Relaxed structures: LaMg on amorphous HfSiO4

The learned potential PET-MAD made the oxide and the electrode by melting and quenching. DFT then relaxed the atoms toward forces of 0.1 eV/Å.

A periodic stack of oxide and electrode (Hf19La20Mg20O76Si19), relaxed in r2SCAN:
154
Lattice="10.5 0 0 0 10.5 0 0 0 25.7537" pbc="T T T"
Si 9.36 6.867 0.028
O 6.245 1.252 0.051
O 4.104 10.405 0.172
Hf 5.719 3.293 0.258
O 5.664 6.823 0.35
O 9.069 8.455 0.481
O 9.181 1.005 0.653
O 6.417 9.284 0.723
Hf 2.195 0.364 0.836
O 1.869 8.662 0.93
Si 5.489 0.117 0.968
O 4.264 4.694 1.009
O 2.931 2.205 1.432
O 2.188 6.316 1.398
O 9.128 6.177 1.511
Si 5.921 7.912 1.513
O 0.337 3.913 1.712
Hf 2.302 4.029 1.691
O 6.636 3.861 2.065
Si 9.494 0.954 2.235
O 4.552 8.239 2.309
O 0.621 0.64 2.416
O 5.41 0.472 2.51
Hf 9.171 4.264 2.648
O 7.08 7.592 2.562
Hf 8.938 8.144 2.646
Hf 2.504 7.759 2.749
O 8.805 10.085 2.803
O 9.014 2.298 2.971
O 2.792 9.836 3.018
O 5.21 5.655 3.521
O 0.532 7.943 3.457
Si 6.102 4.26 3.567
O 2.562 4.197 3.692
Hf 4.733 9.87 4.01
O 10.102 5.092 4.162
Hf 1.591 0.361 4.293
O 5.408 3.043 4.349
O 7.47 4.721 4.377
O 3.269 7.136 4.506
Si 4.819 6.673 4.739
O 1.256 2.186 4.8
O 5.568 8.156 4.84
O 8.944 8.177 4.788
Si 2.176 3.494 5.076
Si 0.051 8.123 5.055
O 6.04 0.324 5.206
O 3.416 0.369 5.262
O 0.772 9.503 5.536
Si 10.45 5.3 5.719
O 0.423 6.85 5.956
Hf 5.101 1.959 6.056
O 3.345 3.057 6.132
O 1.259 4.41 6.11
O 5.283 5.885 6.091
La 7.215 9.145 6.35
Hf 7.14 4.961 6.461
O 9.205 4.905 6.684
O 6.407 3.237 6.954
La 2.659 9.812 7.771
La 2.286 3.258 8.392
La 4.566 6.35 8.529
Mg 9.375 4.78 8.786
Mg 9.537 9.377 8.925
Mg 5.862 0.139 8.984
Mg 6.075 3.23 9.074
Mg 8.868 1.706 9.76
La 1.252 7.06 10.078
La 7.184 7.345 10.051
Mg 1.041 0.31 10.601
Mg 4.117 8.873 10.778
La 3.853 1.711 11.34
La 0.927 3.733 11.595
La 7.827 4.27 11.832
Mg 9.469 8.989 12.205
La 6.857 0.572 12.303
La 4.277 5.497 12.386
Mg 1.952 9.02 13.001
Mg 10.393 1.134 13.518
La 0.093 6.253 13.654
Mg 4.919 8.748 13.716
Mg 7.239 6.866 14.178
Mg 5.613 3.111 14.311
Mg 2.345 4.068 15.11
La 3.271 0.882 15.153
La 9.085 3.954 15.18
Mg 2.904 7.298 15.501
La 7.563 0.589 15.579
La 10.15 8.596 15.759
Mg 5.676 8.448 16.689
La 5.014 4.992 16.903
La 0.192 1.453 17.11
Mg 8.254 6.331 17.428
Si 3.079 2.684 17.648
Mg 2.375 9.304 17.702
Mg 5.152 0.731 17.918
Mg 7.901 3.018 18.223
La 1.128 5.131 18.177
O 4.254 3.545 18.75
O 1.764 2.645 18.868
La 8.565 9.588 18.859
O 3.175 9.14 19.567
O 4.68 1.031 19.833
O 7.051 2.961 20.104
O 1.668 6.884 20.185
O 4.355 6.792 20.345
Si 3.045 7.749 20.348
Hf 5.064 2.878 20.484
O 1.159 4.491 20.668
O 9.825 2.151 20.818
Hf 1.249 2.404 20.873
Hf 3.554 0.021 21.165
O 7.866 0.068 21.223
O 1.605 0.474 21.448
Si 1.091 5.898 21.411
O 6.651 5.859 21.49
Hf 8.034 2.099 21.628
Si 5.097 6.094 21.636
O 3.398 2.36 21.652
O 4.471 4.581 21.733
O 10.124 6.326 21.858
O 2.874 8.371 21.879
O 5.426 9.744 21.927
O 7.755 8.111 22.128
Si 7.022 9.524 22.163
O 5.987 1.943 22.354
Hf 8.293 6.226 22.568
O 2.19 5.975 22.659
O 8.319 4.017 22.764
O 4.613 6.962 22.946
O 1.402 3.077 22.962
Si 3.021 7.329 23.225
O 3.459 0.132 23.252
Hf 3.442 3.684 23.31
Hf 5.256 0.73 23.773
O 8.512 1.693 23.756
O 6.996 9.997 23.774
Hf 1.438 10.287 23.755
O 10.035 9.781 23.915
Si 8.563 3.262 24.203
O 2.011 8.271 24.162
O 4.389 2.422 24.506
O 5.047 4.788 24.455
O 8.431 6.443 24.538
Si 0.976 3.071 24.55
O 10.011 3.672 24.787
O 1.178 1.512 25.007
O 3.245 6.627 24.979
Hf 8.596 10.241 25.047
O 2.174 4.012 25.105
O 7.451 3.679 25.272
O 0.401 6.708 25.326
Si 4.537 5.8 25.597
Si 1.84 7.329 25.733

A periodic stack of oxide and electrode (Hf19La20Mg20O76Si19), relaxed in r2SCAN:
154
Lattice="10.5 0 0 0 10.5 0 0 0 26.9584" pbc="T T T"
Hf 1.745 9.752 0.028
O 9.493 4.046 0.057
O 3.933 10.473 0.15
O 1.958 3.449 0.274
Si 8.942 9.323 0.299
O 8.6 0.421 0.558
Hf 7.729 4.589 0.73
O 5.677 8.131 0.712
O 4.372 2.321 1.032
Hf 0.375 4.859 1.109
O 1.259 0.691 1.188
O 2.802 8.405 1.312
Si 7.745 1.083 1.742
O 7.293 2.663 1.685
O 8.804 8.489 1.672
Hf 2.314 2.186 1.839
Hf 4.837 9.497 1.818
O 6.335 0.347 2.042
O 5.831 4.879 2.01
O 9.034 5.491 2.054
O 0.819 6.743 2.361
O 0.616 3.272 2.463
Si 2.189 7.623 2.62
O 3.472 0.274 2.777
Hf 5.373 3.03 2.787
O 8.792 0.988 3.068
Hf 9.256 7.198 3.098
O 3.403 3.404 3.196
O 3.396 6.718 3.228
Hf 5.388 6.281 3.524
O 5.381 8.53 3.505
O 1.679 8.922 3.556
O 7.327 6.921 3.744
Si 2.473 10.303 3.975
O 1.68 1.283 4.075
Hf 10.277 2.535 4.15
O 8.817 9.018 4.314
O 6.048 4.384 4.428
Si 8.683 0.118 4.477
O 4.965 1.968 4.543
O 8.59 3.48 4.497
O 7.164 0.185 5.026
O 9.84 6.394 4.973
Hf 6.786 8.572 5.016
Hf 3.071 2.766 5.179
O 0.998 3.516 5.297
O 9.771 0.895 5.382
Si 7.299 3.889 5.382
O 3.21 9.999 5.368
O 5.319 6.972 5.545
O 3.205 4.519 6.073
Hf 1.347 5.396 6.167
Hf 5.655 1.125 6.341
O 7.727 5.189 6.296
Si 8.909 6.356 6.308
O 2.122 7.218 6.256
Hf 3.791 8.288 6.332
O 6.841 2.725 6.378
O 5.609 9.487 6.486
O 7.901 7.63 6.599
O 3.794 1.906 6.873
Mg 6.123 6.215 7.245
O 10.059 5.964 7.391
Mg 10.181 0.651 7.46
La 3.679 4.023 8.459
La 1.065 7.906 8.477
La 7.098 9.2 8.696
La 3.11 0.207 8.802
Mg 0.07 4.65 8.988
Mg 8.283 2.316 9.464
Mg 4.378 7.373 9.583
Mg 6.663 5.341 10.061
La 10.231 10.049 10.516
Mg 9.158 6.942 10.811
La 5.423 1.214 10.875
La 1.294 2.211 11.277
La 1.781 6.23 11.718
La 2.848 9.062 12.111
Mg 8.441 0.948 12.488
La 4.401 4.508 12.459
La 6.487 8.22 12.475
La 8.472 4.233 12.77
Mg 3.401 1.45 13.815
Mg 0.501 0.162 14.044
Mg 6.306 1.703 14.101
Mg 1.457 3.94 14.244
La 9.951 7.04 14.598
Mg 3.126 6.807 14.851
Mg 8.242 9.973 15.145
Mg 6.386 6.736 15.448
Mg 9.613 2.532 15.499
La 4.789 3.719 16.009
La 4.732 9.622 16.035
Mg 1.915 1.766 16.518
Mg 8.139 4.797 16.829
Mg 1.283 9.084 16.762
Mg 7.202 1.661 17.113
La 1.23 5.234 17.328
La 4.043 7.434 18.074
La 8.039 8.36 18.075
La 4.422 0.749 18.746
La 5.045 4.222 19.044
O 2.888 5.362 19.405
O 0.419 5.551 19.859
O 8.015 9.805 20.305
O 8.675 7.101 20.373
O 8.586 4.42 20.469
O 5.862 0.895 20.734
Si 1.886 5.492 20.653
Si 9.502 5.727 20.666
Si 7.385 0.564 21.131
O 6.189 3.618 21.143
O 8.249 1.923 21.26
O 2.195 6.874 21.424
Si 7.758 3.468 21.502
O 1.854 4.302 21.765
Hf 7.895 8.37 21.804
Hf 4.683 2.226 21.899
O 10.029 5.783 22.187
O 6.231 7.591 22.471
O 7.356 10.284 22.625
O 2.601 1.977 22.674
O 2.448 9.046 22.772
Si 2.407 7.458 22.926
O 8.182 3.937 23.008
Si 2.448 3.568 23.085
O 4.057 3.907 23.142
O 9.294 8.098 23.114
O 6.108 2.348 23.458
Si 10.036 6.71 23.507
O 3.835 6.854 23.499
Hf 3.007 0.168 23.733
Si 5.446 6.903 23.708
O 6.204 5.405 23.842
O 1.114 6.97 23.848
Hf 6.072 0.451 24.122
Si 7.766 4.856 24.268
O 1.762 3.971 24.493
O 8.98 5.918 24.515
O 4.59 9.816 24.528
Hf 5.218 3.569 24.866
O 5.836 7.569 25.104
O 1.83 0.062 25.244
O 3.813 2.05 25.323
O 7.196 4.024 25.57
O 3.917 4.726 25.849
O 6.059 1.445 26.034
Si 2.319 4.494 25.977
O 7.782 8.853 26.198
Si 6.659 7.696 26.484
Si 4.546 1.383 26.629
O 1.417 5.709 26.557
O 10.42 9.074 26.704
O 7.36 6.321 26.882
